Relaxed structures: ScZr on amorphous Al2O3

The learned potential PET-MAD made the oxide and the electrode by melting and quenching. DFT then relaxed the atoms toward forces of 0.1 eV/Å.

A periodic stack of oxide and electrode (Al58O87Sc25Zr25), relaxed in r2SCAN:
195
Lattice="10.5 0 0 0 10.5 0 0 0 27.2474" pbc="T T T"
Al 1.489 3.181 0.227
O 9.007 5.973 0.192
O 0.764 6.927 0.174
O 4.379 10.417 0.225
O 8.753 8.512 0.279
O 6.343 6.832 0.358
Al 8.386 10.326 0.385
O 3.27 2.735 0.493
Al 4.608 1.552 0.618
O 0.11 4.177 0.814
O 1.809 9.624 0.841
Al 5.085 5.837 1.111
O 0.924 1.649 1.181
Al 7.342 7.97 1.193
O 3.47 6.489 1.347
O 6.895 9.603 1.415
Al 10.407 5.814 1.465
Al 8.998 2.57 1.759
O 8.491 0.86 1.852
O 5.68 1.689 2.013
O 7.692 3.664 2.346
O 5.686 5.128 2.591
Al 1.994 9.678 2.573
Al 6.834 0.362 2.652
O 1.132 6.353 2.706
O 7.301 7.181 2.747
Al 0.906 1.501 2.941
Al 7.613 5.366 2.992
O 9.37 5.754 3.025
Al 2.817 6.641 2.965
O 2.673 0.726 3.115
O 10.129 2.754 3.114
Al 6.258 2.904 3.2
O 0.386 10.242 3.254
O 2.74 8.349 3.53
O 6.004 9.676 3.883
O 7.149 1.545 4.038
O 3.358 5.408 4.085
Al 0.086 6.408 4.157
Al 6.693 8.026 4.156
O 5.083 3.393 4.445
Al 5.22 5.222 4.475
O 1.331 2.179 4.689
Al 0.011 3.345 4.747
O 7.166 5.001 4.68
O 5.351 7.052 4.753
Al 2.628 1.053 4.854
O 0.47 7.98 4.949
Al 0.057 9.748 4.919
O 0.712 4.986 5.103
O 7.988 8.183 5.253
Al 2.347 8.414 5.36
Al 5.306 10.273 5.396
O 4.199 1.153 5.604
Al 7.919 1.491 5.633
O 1.762 10.122 5.592
O 9.22 0.108 5.696
O 9.042 3.027 5.653
Al 2.5 5.127 5.653
O 4.119 9.041 6.044
Al 7.702 4.142 6.126
O 2.774 6.862 6.142
Al 4.769 3.011 6.211
O 6.744 0.086 6.403
Al 4.562 7.242 6.371
O 6.734 2.653 6.5
O 2.996 3.688 6.537
Al 8.073 9.391 6.45
O 7.868 5.075 7.567
Sc 3.284 10.422 7.722
O 5.396 7.359 7.91
O 8.493 8.766 7.981
Sc 5.971 5.433 8.262
Al 9.817 7.636 8.412
Zr 6.199 1.803 8.538
Sc 3.246 3.115 8.588
Zr 0.391 0.729 9.045
Zr 8.777 4.628 9.454
Sc 5.022 8.417 9.619
Zr 1.801 8.558 9.641
Sc 8.178 9.443 9.902
Zr 8.5 1.831 10.616
Zr 2.932 0.526 10.731
Sc 3.501 5.725 10.686
Zr 10.445 6.716 10.848
Zr 0.789 2.897 10.938
Zr 6.079 3.803 10.93
Zr 5.936 0.767 11.486
Sc 7.179 6.592 11.467
Sc 0.153 10.21 11.954
Zr 2.186 7.789 12.505
Sc 3.473 2.774 12.575
Sc 8.851 4.379 12.654
Sc 4.75 8.976 12.788
Zr 1.662 5.083 13.07
Sc 7.678 9.125 13.145
Sc 4.781 5.633 13.56
Zr 8.178 1.424 13.661
Sc 9.981 7.309 13.767
Zr 0.641 2.335 13.998
Sc 2.419 10.216 14.442
Sc 5.032 1.457 14.899
Zr 6.959 3.88 15.286
Zr 2.952 3.787 15.425
Sc 7.524 6.863 15.396
Sc 9.973 9.856 15.449
Zr 10.185 4.813 15.663
Zr 1.831 6.937 15.704
Zr 4.584 7.919 15.765
Zr 6.968 10.037 16.105
Zr 9.145 2.106 16.424
Zr 1.642 1.535 16.881
Sc 4.863 5.162 17.28
Zr 1.584 9.48 17.478
Sc 9.882 7.4 17.652
Zr 4.292 10.293 17.676
Sc 6.402 2.075 18.006
Sc 8.367 4.561 18.048
Sc 1.536 4.641 18.135
Sc 6.232 7.921 18.136
Sc 9.018 0.011 18.546
Zr 3.219 7.339 18.583
Al 6.308 5.608 19.684
O 9.636 7.325 19.787
O 1.766 5.768 19.87
O 7.931 4.858 20.036
O 6.268 1.95 20.087
O 6.788 7.371 20.275
O 8.161 9.808 20.362
Al 3.539 5.189 20.52
O 5.211 4.494 20.626
Al 6.681 0.295 20.651
Al 0.426 6.562 20.688
Al 8.383 8.101 20.779
Al 5.281 8.171 21.075
O 3.878 6.957 21.272
O 5.109 9.954 21.255
Al 6.198 3.215 21.42
Al 8.478 4.636 21.695
O 10.211 5.197 21.805
O 1.193 7.679 21.814
O 8.079 2.944 21.922
O 2.744 4.396 22.002
O 6.866 0.702 22.394
O 6.872 4.999 22.451
O 8.974 7.766 22.452
Al 4.902 0.585 22.637
O 4.949 2.471 22.586
Al 2.769 7.137 22.72
O 6.263 7.869 22.683
Al 1.127 4.769 22.883
O 3.003 0.939 22.97
Al 3.037 2.824 23.039
Al 7.984 1.78 23.21
Al 5.939 6.216 23.257
O 1.25 3.105 23.427
Al 0.141 7.744 23.355
O 3.164 8.683 23.602
O 1.423 6.31 23.728
O 4.272 6.389 23.847
O 0.48 9.532 23.776
Al 7.832 7.916 23.867
Al 2.186 10.148 23.923
O 9.513 1.389 24.059
O 5.175 0.528 24.408
O 7.04 2.473 24.521
O 7.926 9.597 24.466
Al 5.284 2.294 24.578
Al 0.114 2.697 24.704
O 3.79 3.247 24.654
O 7.008 6.506 24.688
Al 9.598 10.213 24.736
Al 4.214 7.864 24.825
O 9.582 7.621 24.88
O 9.876 4.197 25.078
Al 6.377 10.103 25.33
O 5.571 8.616 25.492
O 2.193 10.347 25.689
O 1.057 2.156 26.057
Al 6.556 5.766 26.203
Al 7.249 2.484 26.334
O 3.158 7.762 26.251
Al 3.844 3.779 26.357
O 7.388 4.298 26.358
O 7.241 0.622 26.487
O 5.388 2.474 26.462
O 9.917 10.442 26.471
O 2.311 4.705 26.642
Al 9.748 7.378 26.609
Al 9.18 4.323 26.675
O 4.907 5.15 26.708
Al 3.122 9.441 26.905
Al 1.012 0.55 26.973
Al 2.398 6.398 27.08
O 8.804 2.62 27.232

A periodic stack of oxide and electrode (Al58O87Sc25Zr25), relaxed in r2SCAN:
195
Lattice="10.5 0 0 0 10.5 0 0 0 26.8516" pbc="T T T"
O 9.793 0.895 0.047
O 7.004 2.435 0.348
O 2.058 9.799 0.332
O 6.674 7.505 0.478
O 2.292 1.736 0.591
Al 2.032 7.888 0.589
O 3.933 7.999 0.817
Al 0.235 9.93 0.824
Al 8.152 1.165 0.874
O 4.951 3.566 1.195
Al 6.761 4.157 1.157
O 0.085 3.139 1.307
Al 1.267 4.6 1.35
O 2.17 6.277 1.397
O 0.492 8.265 1.586
Al 2.418 0.615 1.99
O 10.275 5.406 2.015
O 6.346 5.608 2.242
Al 7.004 7.239 2.247
O 0.704 0.351 2.417
O 8.473 0.734 2.488
O 7.81 3.759 2.503
Al 9.543 3.862 2.53
Al 4.324 8.383 2.501
Al 3.93 3.33 2.629
Al 10.344 7.026 2.676
O 2.46 4.289 2.754
O 3.454 9.827 2.949
O 8.607 7.346 3.011
O 6.029 8.58 2.961
O 3.408 1.721 3.117
Al 2.584 6.029 3.078
Al 9.879 1.016 3.453
O 3.994 6.943 3.512
Al 6.693 4.583 3.828
O 9.916 2.773 3.883
O 1.185 6.7 3.898
O 4.928 3.884 3.989
Al 3.978 0.485 4.266
O 5.774 0.561 4.613
O 9.049 5.258 4.611
Al 6.277 9.336 4.621
O 6.591 6.211 4.737
Al 8.346 6.876 4.862
O 7.324 3.315 5
O 9.758 0.26 5.056
Al 4.925 6.792 5.08
Al 9.053 3.642 5.207
O 7.739 8.658 5.208
O 9.946 7.666 5.539
O 4.968 8.525 5.524
Al 4.068 3.809 5.621
Al 6.509 1.917 5.679
Al 1.068 6.977 5.654
Al 9.261 9.249 5.834
O 3.318 0.211 5.854
O 2.471 3.051 5.931
O 4.036 5.54 5.927
O 2.45 7.837 6.258
O 5.138 2.702 6.475
O 9.951 2.98 6.552
Al 9.719 1.124 6.74
O 7.784 1.218 6.662
O 1.14 5.582 6.765
Al 3.598 9.105 6.823
O 0.979 0.883 7.075
Al 2.664 1.469 7.053
Al 1.162 3.761 7.065
O 9.481 9.813 7.475
Sc 3.181 6.186 7.749
Sc 7.181 0.803 8.584
Zr 4.907 3.097 8.675
Sc 0.136 5.955 8.733
Sc 0.755 10.231 8.731
Zr 9.335 3.286 8.908
Zr 5.957 8.043 8.988
Zr 7.643 5.522 9.211
Zr 8.569 8.663 9.218
Sc 3.915 0.59 9.816
Sc 1.838 2.996 9.781
Zr 3.247 8.35 9.866
Sc 4.973 5.625 10.467
Zr 7.007 2.94 10.882
Zr 0.147 7.9 10.907
Sc 9.517 1.174 11.056
Zr 2.163 5.7 11.362
Sc 6.503 10.078 11.483
Sc 9.626 4.611 11.713
Zr 4.234 3.022 11.784
Sc 7.652 7.2 11.813
Zr 1.809 9.88 12.085
Sc 4.536 7.712 12.697
Sc 1.521 2.386 13.067
Zr 9.325 9.597 13.19
Sc 6.551 4.728 13.466
Sc 4.263 0.431 13.577
Sc 7.475 1.661 13.808
Sc 0.636 7.2 13.752
Zr 3.279 4.89 14.032
Zr 6.521 9.271 14.821
Zr 10.382 4.542 14.991
Zr 8.209 6.87 15.017
Zr 1.586 10.238 15.163
Sc 3.21 7.801 15.302
Zr 5.135 2.813 15.408
Zr 9.956 1.746 15.491
Zr 5.289 5.839 16.031
Sc 9.234 9.435 16.208
Zr 2.297 2.365 16.474
Zr 7.624 4.09 16.513
Sc 4.379 10.494 16.737
Zr 10.382 6.848 16.824
Zr 2.328 5.308 16.902
Zr 7.442 1.094 17.379
Sc 7.004 8.086 17.725
Sc 2.117 8.64 17.95
Sc 0.176 0.575 18.137
Sc 10.27 3.767 18.09
Sc 4.967 3.403 18.346
Al 3.048 0.582 19.364
O 1.579 9.897 19.538
O 7.207 0.645 19.763
O 4.515 1.776 19.798
O 7.464 8.266 19.752
Al 8.622 2.154 20.072
O 10.063 3.33 20.14
O 9.752 0.649 20.218
Al 8.391 9.759 20.234
O 4.563 4.186 20.275
O 4.4 9.876 20.456
Al 5.629 0.652 20.597
O 2.136 1.732 20.561
Al 3.534 2.859 20.879
O 5.286 7.006 20.873
Al 7.103 7.005 20.876
Al 0.485 10.022 20.881
Al 0.952 2.947 21.085
O 9.8 8.742 21.089
O 7.076 5.208 21.267
Al 5.277 5.31 21.315
Al 4.234 8.371 21.344
O 2.185 4.18 21.378
O 2.588 8.066 21.762
O 8.134 2.482 21.888
O 7.947 10.039 22.047
O 5.845 1.248 22.23
Al 7.996 4.184 22.409
O 7.646 7.444 22.478
O 0.999 10.286 22.571
O 3.795 2.762 22.683
Al 8.966 8.651 22.714
O 0.565 2.56 22.802
Al 3.057 4.357 22.88
O 5.113 8.704 22.922
Al 7.571 1.018 22.955
O 4.605 5.246 22.991
Al 1.562 8.601 23.033
O 9.435 4.758 23.275
O 10.467 7.99 23.572
Al 0.422 1.043 23.696
Al 4.933 1.822 23.705
Al 6.582 8.092 23.756
Al 0.342 3.936 23.875
O 7.12 4.29 23.988
O 9.204 0.732 24.075
O 1.892 4.828 24.095
Al 4.045 9.373 24.145
O 3.801 0.583 24.426
O 6.473 1.014 24.506
O 2.511 8.758 24.459
O 8.004 8.897 24.462
Al 5.489 4.953 24.584
O 6.305 6.697 24.885
O 4.94 3.233 25.082
Al 8.614 4.554 25.051
O 1.319 1.374 25.183
Al 10.422 7.557 25.282
O 10.012 3.46 25.386
O 5.247 8.944 25.43
O 9.166 6.326 25.497
Al 8.852 10.176 25.504
Al 2.421 5.483 25.716
O 4.172 5.896 25.734
Al 5.99 0.003 25.883
Al 2.795 0.69 26.049
O 1.439 6.961 25.965
Al 7.591 6.636 26.143
O 10.055 9.037 26.163
Al 5.034 7.397 26.386
O 7.416 4.906 26.512
Al 0.653 2.45 26.606
O 1.794 4.136 26.603
O 4.677 0.848 26.749
Al 5.273 2.502 26.678
O 7.505 10.333 26.711

A periodic stack of oxide and electrode (Al58O87Sc25Zr25), relaxed in r2SCAN:
195
Lattice="10.5 0 0 0 10.5 0 0 0 27.1131" pbc="T T T"
O 8.694 8.1 0.172
O 6.606 10.394 0.305
O 1.028 0.833 0.511
O 8.654 1.854 0.611
O 6.074 7.237 0.578
Al 6.795 5.679 0.797
Al 7.042 8.669 0.752
Al 9.737 6.879 0.925
Al 2.737 0.978 1.172
Al 3.707 5.854 1.339
O 5.241 4.798 1.403
Al 10.186 1.564 1.49
Al 2.207 8.472 1.585
Al 7.458 0.782 1.728
O 8.307 6.081 1.832
O 0.741 7.404 1.839
O 3.329 2.466 1.902
O 6.251 2.014 2.071
Al 4.986 3.153 2.293
O 2.451 4.97 2.322
O 3.505 7.431 2.344
O 2.562 10.083 2.299
O 7.264 9.31 2.419
O 9.085 0.692 2.616
O 0.542 2.704 2.563
Al 1.304 6.106 3.025
Al 2.414 3.215 3.275
O 10.308 5.343 3.455
Al 8.598 5.683 3.512
O 4.3 3.738 3.851
Al 10.241 3.473 3.996
Al 2.124 10.416 4.019
O 8.383 3.995 4.129
Al 7.211 8.726 4.067
Al 3.744 7.663 4.175
Al 9.516 0.341 4.277
O 2.726 1.56 4.292
O 0.493 9.981 4.298
O 1.932 6.987 4.406
O 8.068 7.073 4.514
O 5.596 8.277 4.601
O 1.41 3.85 4.69
O 3.19 9.259 4.857
O 9.901 1.942 5.02
O 7.939 10.184 4.995
Al 4.639 4.563 5.361
O 4.328 6.333 5.39
O 5.457 1.287 5.709
Al 3.793 1.695 5.71
Al 7.766 3.842 5.81
Al 1.107 7.077 5.953
O 6.152 4.333 6.125
Al 5.421 7.546 6.232
Al 6.971 0.702 6.25
Al 8.496 6.72 6.304
O 3.519 3.45 6.393
Al 1.763 3.979 6.402
O 9.979 7.651 6.399
O 8.825 5.021 6.585
O 8.017 2.241 6.718
Al 3.095 9.45 6.652
Al 9.861 1.839 6.813
O 2.867 0.68 6.853
O 1.502 5.64 6.917
O 1.73 8.385 6.967
O 6.982 7.339 7.076
O 0.626 2.98 7.31
O 4.506 8.627 7.262
O 10.362 0.27 7.441
Al 0.099 8.909 7.714
O 7.058 10.265 7.721
Sc 4.378 3.429 8.522
Al 7.468 8.648 8.475
Sc 1.802 1.13 8.638
Sc 2.335 6.394 8.756
Sc 7.578 3.106 8.894
Sc 10.363 4.337 8.893
Sc 6.258 6.06 9.178
Zr 4.359 9.027 9.505
Zr 9.523 0.049 9.634
Zr 6.608 0.492 9.797
Sc 9.528 7.583 10.097
Zr 1.617 9.015 10.561
Zr 4.055 1.332 10.944
Sc 2.357 3.731 10.861
Zr 5.653 3.738 11.2
Zr 9.34 2.444 11.313
Zr 8.272 5.165 11.301
Sc 3.898 6.609 11.258
Zr 6.721 8.302 11.261
Zr 0.753 5.997 11.656
Sc 1.264 1.006 12.227
Sc 9.243 9.504 12.62
Sc 4.168 9.263 12.782
Sc 6.706 1.068 12.901
Zr 5.916 6.196 13.387
Zr 3.832 2.762 13.502
Zr 0.276 3.936 13.716
Sc 1.333 8.252 13.787
Sc 7.379 3.756 14.068
Sc 2.971 5.51 14.129
Zr 8.922 6.592 14.187
Zr 9.556 1.5 14.593
Zr 6.957 8.996 14.811
Sc 1.843 0.311 15.306
Sc 4.722 0.418 15.364
Zr 3.897 7.927 15.784
Zr 4.928 3.772 16.051
Zr 9.656 9.218 16.057
Zr 1.927 3.362 16.207
Zr 0.942 6.341 16.194
Zr 6.483 6.317 16.212
Zr 7.27 1.449 16.309
Zr 9.002 4.079 16.661
Sc 10.469 1.311 17.607
Zr 8.947 6.83 17.845
Sc 3.786 1.579 17.915
Sc 1.867 8.841 17.927
Sc 3.433 5.726 18.044
Sc 6.166 8.831 17.953
Sc 6.501 4.675 18.632
Sc 0.334 4.741 18.959
Al 8.817 9.759 19.047
Al 8.543 2.638 19.153
O 9.214 0.997 19.251
O 7.131 9.618 19.732
O 2.163 8.926 20.022
O 9.589 6.197 20.064
O 3.281 6.022 20.233
O 7.159 3.207 20.287
O 9.895 9.151 20.432
O 5.122 1.015 20.51
O 9.682 3.427 20.49
O 6.837 5.675 20.486
O 5.128 8.263 20.515
Al 3.214 1.525 20.721
Al 3.361 7.77 20.664
O 1.265 1.299 20.787
Al 8.439 4.836 20.75
Al 0.923 10.006 20.779
Al 5.825 9.939 20.87
O 4.021 3.24 21.032
Al 5.727 2.591 21.119
Al 6.478 7.225 21.2
Al 9.617 7.591 21.209
Al 0.479 2.729 21.495
Al 3.138 4.726 21.498
O 1.306 4.388 21.66
O 8.049 7.56 21.977
O 0.388 7.157 22.415
O 3.127 7.814 22.425
O 3.247 0.969 22.55
O 8.937 5.131 22.45
O 0.99 9.765 22.516
O 5.676 9.915 22.622
Al 0.192 5.427 22.729
O 6.033 2.211 22.819
O 5.934 6.988 22.906
O 3.7 5.187 23.057
O 0.57 2.196 23.175
Al 1.596 8.24 23.344
Al 4.841 0.942 23.383
Al 7.607 6.147 23.403
Al 4.234 6.765 23.407
Al 1.739 0.58 23.454
O 6.808 4.719 24.108
Al 5.807 8.998 24.204
Al 5.942 3.262 24.286
O 0.371 4.884 24.392
O 4.31 2.553 24.552
O 2.242 9.507 24.592
O 1.879 7.001 24.728
Al 0.561 3.035 24.774
O 8.726 6.629 24.768
O 4.507 7.839 24.828
O 5.137 0.034 24.896
O 7.309 8.871 24.969
O 1.611 1.344 25.156
O 9.458 3.278 25.526
Al 8.843 8.353 25.478
O 10.235 9.386 25.482
Al 9.259 5.132 25.609
Al 3.049 2.354 25.702
Al 2.99 7.974 25.734
O 6.566 2.319 25.79
O 1.965 3.748 25.847
Al 1.58 5.57 25.822
Al 1.183 10.155 26.036
Al 5.59 0.878 26.345
Al 8.045 2.937 26.523
O 7.8 4.699 26.791
O 10.473 5.836 26.776
O 3.847 1.237 26.885
O 2.948 6.334 26.893
O 2.298 9.002 27.029

A periodic stack of oxide and electrode (Al58O87Sc25Zr25), relaxed in r2SCAN:
195
Lattice="10.5 0 0 0 10.5 0 0 0 26.3696" pbc="T T T"
Al 7.566 6.752 0.246
O 8.625 10.474 0.336
O 5.564 3.184 0.544
O 5.817 6.609 0.517
Al 5.239 4.978 0.636
O 8.405 2.423 0.661
O 3.804 8.357 0.727
O 3.431 5.047 0.867
O 0.704 6.273 0.944
O 4.883 0.593 1.045
Al 2.23 7.552 1.022
O 7.037 8.648 1.145
Al 3.293 10.067 1.099
Al 1.05 1.854 1.168
Al 7.053 3.208 1.496
Al 5.306 7.976 1.565
O 1.645 3.359 1.69
Al 8.511 0.902 1.818
O 2.491 1.032 1.799
O 8.527 6.733 1.779
O 1.731 9.111 1.864
O 10.236 1.275 2.177
O 6.467 4.714 2.241
Al 2.236 4.93 2.247
Al 10.149 6.353 2.387
O 6.991 1.702 2.58
O 2.528 6.713 2.624
Al 8.302 8.438 2.66
Al 5.479 0.634 2.75
O 4.953 9.386 2.779
Al 2.824 2.33 3.075
O 5.034 6.948 3.147
O 10.064 7.97 3.136
O 8.343 10.201 3.174
O 0.59 5.154 3.324
O 3.347 4.032 3.41
Al 0.984 8.927 3.486
Al 6.596 5.934 3.572
O 4.345 1.601 3.737
Al 0.194 1.28 3.838
O 7.206 7.774 3.936
Al 3.444 7.171 4.13
Al 5.779 8.802 4.24
O 1.593 2.099 4.253
O 8.032 5.255 4.545
O 6.12 0.065 4.556
Al 7.757 0.884 4.619
O 0.295 10.185 4.58
O 9.311 1.962 4.69
O 2.016 8.188 4.769
Al 4.057 4.407 4.96
Al 1.187 5.178 4.961
O 5.638 5.185 4.998
O 2.885 5.761 5.213
Al 5.099 1.566 5.384
O 6.767 2.334 5.356
O 4.673 8.12 5.473
Al 7.104 4.071 5.745
O 0.12 6.397 5.684
Al 8.911 5.906 5.998
Al 10.047 2.827 6.08
O 4.303 3.08 6.089
O 1.017 3.858 6.12
Al 10.012 10.38 6.204
O 8.253 10.457 6.152
Al 1.149 7.721 6.29
O 8.877 4.051 6.553
O 4.867 0.472 6.847
Sc 5.972 6.61 6.764
O 10.447 1.395 7.033
O 0.046 8.92 7.029
Al 4.386 9.092 7.13
Al 1.873 3.751 7.716
Zr 6.88 0.205 7.833
O 1.716 7.202 7.9
Sc 4.968 3.634 8.033
Sc 8.79 8.01 8.177
Sc 8.042 4.829 8.459
Sc 3.701 0.821 8.729
Sc 3.412 6.392 8.737
Sc 1.373 9.13 8.886
Zr 10.278 1.659 9.173
Zr 5.979 8.251 9.439
Zr 0.62 6.108 9.589
Zr 7.38 2.429 10.214
Zr 2.326 3.477 10.22
Sc 8.595 9.821 10.589
Sc 5.593 5.4 10.819
Zr 9.812 4.05 10.967
Zr 5.682 0.25 11.138
Sc 3.421 8.637 11.268
Zr 1.878 0.755 11.423
Sc 8.403 6.798 11.382
Zr 0.539 8.344 12.057
Sc 2.519 5.731 12.188
Zr 9.491 1.574 12.385
Sc 4.473 2.797 12.39
Sc 5.889 8.171 12.784
Sc 7.522 4.006 12.931
Sc 10.26 5.311 13.673
Zr 3.985 0.113 13.842
Zr 1.792 2.756 13.864
Zr 6.703 1.266 14.048
Zr 8.595 9.242 14.012
Zr 4.917 5.28 14.104
Zr 0.821 0.041 14.27
Zr 3.165 7.855 14.45
Zr 7.473 6.683 14.876
Sc 9.396 2.405 15.225
Zr 2.28 5.196 15.436
Sc 0.139 7.767 15.565
Zr 4.391 2.455 15.931
Zr 5.613 9.233 15.903
Sc 6.984 3.953 15.991
Zr 2.796 10.447 16.803
Sc 9.813 5.218 16.871
Sc 5.034 6.385 16.908
Sc 1.474 2.554 17.052
Zr 10.305 10.388 17.183
Zr 7.967 8.511 17.375
Sc 7.202 1.07 17.579
Sc 2.233 7.653 17.638
O 9.585 5.608 18.83
Al 10.081 7.34 18.846
Sc 4.799 9.117 19.13
O 10.438 0.057 19.298
Al 3.948 1.786 19.382
O 8.631 8.151 19.536
Al 1.525 9.74 19.518
O 7.956 1.399 19.555
O 1.149 7.849 19.677
O 5.373 2.817 19.992
Al 9.645 1.368 20.112
O 4.271 0.193 20.237
O 0.069 2.933 20.244
Al 9.666 4.545 20.205
O 5.949 7.952 20.332
Al 6.993 2.502 20.534
O 3.026 3.014 20.511
O 7.994 3.911 20.564
O 1.058 5.367 20.563
Al 2.152 6.829 20.898
O 3.527 8.153 20.89
Al 7.573 8.241 20.936
Al 1.537 3.728 21.003
Al 4.494 4.117 20.988
O 5.903 5.309 21.139
O 3.537 5.68 21.129
O 1.763 10.23 21.282
Al 4.921 6.863 21.371
O 9.377 5.407 21.722
Al 3.508 9.845 21.715
O 9.599 0.752 21.842
Al 7.589 5.284 21.783
O 6.857 1.738 22.168
O 7.678 7.045 22.211
O 7.37 9.419 22.264
Al 0.681 0.316 22.549
Al 0.285 5.731 22.63
O 1.389 7.13 22.59
Al 8.011 0.474 22.708
O 4.77 3.589 22.728
O 1.085 4.12 22.686
O 4.205 0.606 22.788
Al 5.306 1.937 23.078
O 5.361 6.825 23.19
O 3.491 8.914 23.354
O 1.328 1.701 23.478
O 7.23 4.677 23.465
Al 5.461 5.051 23.617
Al 6.831 7.953 23.583
Al 1.966 8.272 23.898
O 1.001 9.792 23.965
Al 0.681 3.226 24.129
O 10.002 5.753 24.307
Al 4.505 10.107 24.327
O 8.338 0.439 24.396
O 9.459 3.062 24.556
Al 8.562 4.622 24.638
O 5.476 1.32 24.722
O 6.019 9.249 24.673
Al 1.808 0.754 24.925
O 4.65 4.793 25.132
O 7.909 7.788 25.125
O 1.478 4.42 25.244
O 1.799 7.388 25.429
Al 9.092 1.494 25.62
O 3.105 2.384 25.643
Al 0.72 5.993 25.576
O 3.152 10.347 25.593
Al 3.122 4.126 25.752
Al 7.503 9.464 25.77
O 0.476 1.41 25.93
O 7.873 5.084 26.125
Al 4.715 1.835 26.186
